Relaxed structures from a DFT study of one Bi atom on free-standing monolayer 1H-MoTe2 with two Te vacancies, one in each face and as close as they can be

They can include metastable forms and reference structures, such as a clean host or a free molecule. Learned potentials proposed many of the starting structures, and made any amorphous part.

A slab (BiMo21Te40, net moment 1 μB), relaxed in r2SCAN+rVV10:
62
Lattice="15.928 3.0653 0 -10.6187 12.2614 0 0 0 18" pbc="T T F"
Te 5.292 3.045 6.943
Te 3.512 6.096 6.949
Te 7.075 6.126 6.939
Te 10.632 6.132 6.944
Te 5.299 9.205 6.947
Te 8.838 9.221 6.946
Te 1.678 2.913 7.013
Te -1.723 2.962 7.002
Te 8.889 3.065 6.958
Te 12.548 3.085 7.022
Te -3.532 6.122 6.961
Te -0.002 6.096 6.975
Te -5.339 9.215 6.973
Te -1.762 9.206 6.966
Te 1.789 9.221 6.973
Te -7.228 12.253 7.005
Te -3.55 12.264 6.96
Te 0.051 12.295 6.983
Te 3.629 12.406 7.02
Te 7.006 12.363 7.005
Mo 5.271 1.016 8.745
Mo 3.516 4.039 8.742
Mo 7.079 4.078 8.733
Mo 5.296 7.139 8.735
Mo -5.315 7.155 8.749
Mo 8.845 7.16 8.734
Mo 7.059 10.232 8.747
Mo 1.493 0.83 8.813
Mo -0.027 4.05 8.791
Mo 10.657 4.11 8.756
Mo 1.768 7.146 8.753
Mo 12.391 7.132 8.755
Mo -1.767 7.15 8.756
Mo -7.119 10.221 8.79
Mo -3.548 10.223 8.757
Mo 0.012 10.236 8.76
Mo 3.573 10.251 8.761
Mo -1.762 13.287 8.754
Mo 1.814 13.32 8.805
Mo 5.363 13.542 8.844
Mo 14.378 4.018 8.855
Te 1.73 2.964 10.534
Te 5.303 3.054 10.533
Te 8.864 3.078 10.534
Te -3.54 6.125 10.543
Te 3.531 6.097 10.532
Te 7.075 6.125 10.525
Te 10.611 6.143 10.542
Te -1.766 9.203 10.548
Te 1.79 9.21 10.542
Te 5.31 9.184 10.538
Te 8.835 9.203 10.535
Te -7.166 12.273 10.545
Te -3.558 12.271 10.542
Te -1.778 3.025 10.584
Te 12.46 3.114 10.572
Te -0.001 6.129 10.558
Te -5.313 9.196 10.556
Te 0.01 12.276 10.563
Te 3.616 12.321 10.565
Te 7.035 12.283 10.572
Bi 15.91 3.065 11.061

A slab (BiMo21Te40, net moment 1 μB), relaxed in r2SCAN+rVV10:
62
Lattice="15.928 3.0653 0 -10.6187 12.2614 0 0 0 18" pbc="T T F"
Te 5.319 3.028 6.944
Te 7.1 6.112 6.941
Te 10.655 6.118 6.947
Te 5.328 9.196 6.948
Te 8.867 9.207 6.946
Te -1.692 2.932 7.011
Te 1.705 2.88 7.02
Te 8.907 3.048 6.956
Te 12.549 3.072 7.017
Te -3.501 6.096 6.969
Te 0.029 6.065 6.981
Te 3.539 6.072 6.957
Te -5.302 9.194 6.974
Te -1.729 9.179 6.968
Te 1.819 9.2 6.972
Te -7.175 12.241 7
Te -3.516 12.243 6.958
Te 0.076 12.274 6.98
Te 3.657 12.405 7.018
Te 7.037 12.359 7.006
Mo 7.104 4.064 8.734
Mo 5.324 7.129 8.736
Mo 8.868 7.149 8.737
Mo 7.089 10.225 8.744
Mo -5.307 13.26 8.747
Mo 1.573 0.793 8.827
Mo 0.005 4.021 8.8
Mo 3.548 4.012 8.75
Mo 10.671 4.093 8.756
Mo -5.287 7.138 8.751
Mo -1.734 7.126 8.76
Mo 1.797 7.128 8.755
Mo 12.415 7.107 8.762
Mo -7.076 10.218 8.787
Mo -3.512 10.202 8.757
Mo 0.043 10.217 8.761
Mo 3.599 10.244 8.755
Mo -1.734 13.269 8.752
Mo 1.83 13.314 8.802
Mo 5.392 13.574 8.826
Mo 14.368 3.971 8.861
Te 1.766 2.935 10.546
Te 5.336 3.036 10.537
Te 8.884 3.058 10.536
Te -3.511 6.104 10.545
Te 3.561 6.08 10.532
Te 7.098 6.112 10.526
Te 10.63 6.126 10.545
Te -1.732 9.181 10.549
Te 1.823 9.196 10.542
Te 5.336 9.178 10.536
Te 8.859 9.192 10.538
Te -3.521 12.249 10.544
Te 3.645 12.328 10.55
Te -1.754 2.993 10.587
Te 12.46 3.095 10.583
Te 0.032 6.104 10.562
Te -5.279 9.179 10.557
Te -7.106 12.255 10.563
Te 0.036 12.256 10.562
Te 7.064 12.29 10.555
Bi -10.61 12.258 11.059

A slab (BiMo21Te40, net moment 1 μB), relaxed in r2SCAN+rVV10:
62
Lattice="15.928 3.0653 0 -10.6187 12.2614 0 0 0 18" pbc="T T F"
Te 12.332 3.05 7.126
Te -1.788 3.117 7.126
Te 1.772 3.167 7.082
Te -6.992 12.237 7.087
Te 3.459 12.21 7.081
Te 7.148 12.2 7.086
Te 8.819 3.06 7.193
Te -3.54 6.149 7.192
Te 7.079 6.133 7.2
Te 3.548 6.179 7.178
Te -1.776 9.191 7.191
Te 1.731 9.179 7.176
Te 8.879 9.161 7.182
Te -3.506 12.245 7.179
Te 5.285 3.06 7.37
Te -0.01 6.122 7.367
Te 10.638 6.114 7.38
Te -5.318 9.201 7.365
Te 5.308 9.225 7.369
Te 0.005 12.264 7.368
Bi -10.586 12.245 8.088
Mo 2.201 1.295 8.937
Mo 5.292 12.776 8.937
Mo -0.005 3.902 9.02
Mo 10.605 3.909 9.045
Mo 7.168 4.145 9.041
Mo -3.393 4.183 9.048
Mo 3.38 4.208 9.023
Mo 13.788 4.301 9.001
Mo -5.309 7.02 9.042
Mo 5.309 7.05 9.037
Mo -1.886 7.221 9.047
Mo 1.875 7.223 9.038
Mo 8.755 7.203 9.045
Mo -0.01 10.082 9.042
Mo -7.249 10.317 9.004
Mo -3.425 10.282 9.042
Mo 3.355 10.299 9.026
Mo 7.254 10.292 9.023
Mo -5.285 13.097 9.026
Mo -1.883 13.343 9.045
Mo 1.929 13.374 9.019
Te 5.267 3.05 10.69
Te -0.001 6.102 10.708
Te 10.643 6.112 10.714
Te -5.348 9.217 10.699
Te 5.307 9.242 10.687
Te 0.024 12.273 10.709
Te 12.39 3.049 10.913
Te -1.754 3.067 10.919
Te 1.763 3.068 10.899
Te 8.818 3.06 10.896
Te 7.073 6.133 10.885
Te -3.543 6.151 10.9
Te 3.544 6.159 10.889
Te -1.776 9.196 10.899
Te 1.748 9.189 10.894
Te 8.861 9.182 10.897
Te -7.096 12.266 10.89
Te -3.53 12.251 10.899
Te 3.537 12.271 10.901
Te 7.068 12.273 10.889
